Relaxed structures: Pnma Ni3B(011) on P63/mmc Ru(10-11)

2 cells of Ni3B(011) on 6 of Ru(10-11), with [100] along [2-1-1-3]; the film is strained by +1.3% and −3.5% in the plane and +1.6% along its normal. The learned potential PET-MAD placed the film on the substrate, for up to three pairs of terminations. DFT then relaxed up to 6 Å on each side of the interface, with the rest of the substrate held and the rest of the film rigid, and the same atoms of each slab alone.

The strained slab of Pnma Ni3B(011) alone (32 B and 96 Ni atoms), relaxed in r2SCAN+rVV10:
128
Lattice="1.3496 4.8653 0 -14.8454 4.8653 0 0 0 28.8" pbc="T T F"
Ni -4.691 2.949 6.869
Ni -12.115 5.381 6.871
Ni -4.545 5.273 7.702
Ni -11.966 7.708 7.701
Ni -2.676 3.683 7.921
Ni -6.604 4.088 7.928
Ni -10.098 6.117 7.921
Ni -14.026 6.524 7.928
B -5.811 2.285 8.229
B -13.236 4.721 8.232
Ni -3.678 1.303 8.399
Ni -11.1 3.736 8.399
B -1.062 4.624 8.385
B -8.484 7.057 8.385
Ni 1.021 4.325 8.536
Ni -6.401 6.758 8.537
Ni -0.728 2.906 9.252
Ni -4.611 3.48 9.302
Ni -8.15 5.339 9.251
Ni -12.033 5.914 9.302
B -5.966 5.058 9.518
B -13.388 7.492 9.52
B -2.672 2.561 9.588
B -10.094 4.995 9.588
Ni -1.801 0.771 9.898
Ni -9.223 3.204 9.898
Ni -4.339 6.115 9.954
Ni -11.761 8.548 9.954
Ni -6.86 3.439 10.308
Ni -2.529 4.431 10.309
Ni -14.282 5.871 10.306
Ni -9.951 6.863 10.309
Ni 0.707 3.649 11.136
Ni -6.715 6.082 11.135
Ni -3.749 2.183 11.201
Ni -11.171 4.616 11.2
Ni -4.916 4.375 11.542
Ni -12.339 6.808 11.542
Ni -1.383 2.487 11.553
Ni -8.806 4.92 11.553
B -0.572 0.653 11.872
B -7.996 3.086 11.873
B -3.303 5.441 11.892
B -10.725 7.873 11.892
Ni -6.013 2.085 12.217
Ni -13.436 4.518 12.216
Ni -1.127 5.085 12.201
Ni -8.55 7.518 12.201
Ni -2.962 3.745 12.919
Ni -6.865 4.315 12.925
Ni -10.385 6.178 12.919
Ni -14.287 6.748 12.925
B -0.801 3.393 13.248
B -8.224 5.826 13.248
B -4.868 3.312 13.268
B -12.291 5.744 13.268
Ni -4.066 1.479 13.593
Ni -11.489 3.911 13.593
Ni 0.808 4.455 13.602
Ni -6.615 6.887 13.602
Ni -1.7 1.788 13.966
Ni -9.123 4.22 13.966
Ni -4.802 5.173 13.979
Ni -12.224 7.606 13.979
Ni -6.011 2.929 14.835
Ni -1.56 4.41 14.824
Ni -13.434 5.361 14.835
Ni -8.982 6.842 14.824
Ni 0.252 2.693 15.202
Ni -3.645 3.239 15.211
Ni -7.171 5.126 15.202
Ni -11.068 5.672 15.211
B -2.84 1.405 15.535
B -10.263 3.838 15.535
B -5.562 6.19 15.557
B -12.985 8.623 15.557
Ni -0.848 0.405 15.879
Ni -8.271 2.837 15.879
Ni -3.398 5.84 15.884
Ni -10.821 8.273 15.884
Ni -1.7 2.636 16.586
Ni -5.232 4.49 16.583
Ni -9.123 5.069 16.586
Ni -12.654 6.922 16.583
B 0.285 1.636 16.94
B -7.138 4.068 16.94
B -3.066 4.145 16.923
B -10.488 6.578 16.923
Ni -6.327 2.228 17.239
Ni -13.75 4.66 17.239
Ni -1.45 5.213 17.271
Ni -8.873 7.646 17.271
Ni -3.967 2.536 17.599
Ni -11.389 4.969 17.599
Ni 0.354 3.502 17.659
Ni -7.069 5.935 17.659
Ni -0.861 1.272 18.493
Ni -8.284 3.705 18.493
Ni -3.849 5.162 18.49
Ni -11.272 7.594 18.49
Ni -2.035 3.46 18.841
Ni -9.457 5.893 18.841
Ni -5.916 3.947 18.879
Ni -13.339 6.38 18.879
B -5.052 2.165 19.207
B -12.475 4.597 19.207
B -0.405 4.517 19.264
B -7.828 6.95 19.264
Ni -3.124 1.249 19.497
Ni -10.546 3.681 19.497
Ni -5.648 6.689 19.544
Ni -13.07 9.121 19.544
Ni 0.029 2.82 20.262
Ni -7.393 5.253 20.262
Ni -4.056 3.427 20.403
B -5.332 4.964 20.4
Ni -11.479 5.859 20.403
B -12.755 7.397 20.4
B -1.913 2.425 20.563
B -9.336 4.857 20.563
Ni -1.135 0.619 20.866
Ni -8.557 3.052 20.866
Ni -3.716 5.895 20.875
Ni -11.139 8.328 20.875
Ni -1.849 4.3 21.099
Ni -9.271 6.733 21.099
Ni -3.04 1.766 21.921
Ni -10.462 4.198 21.921
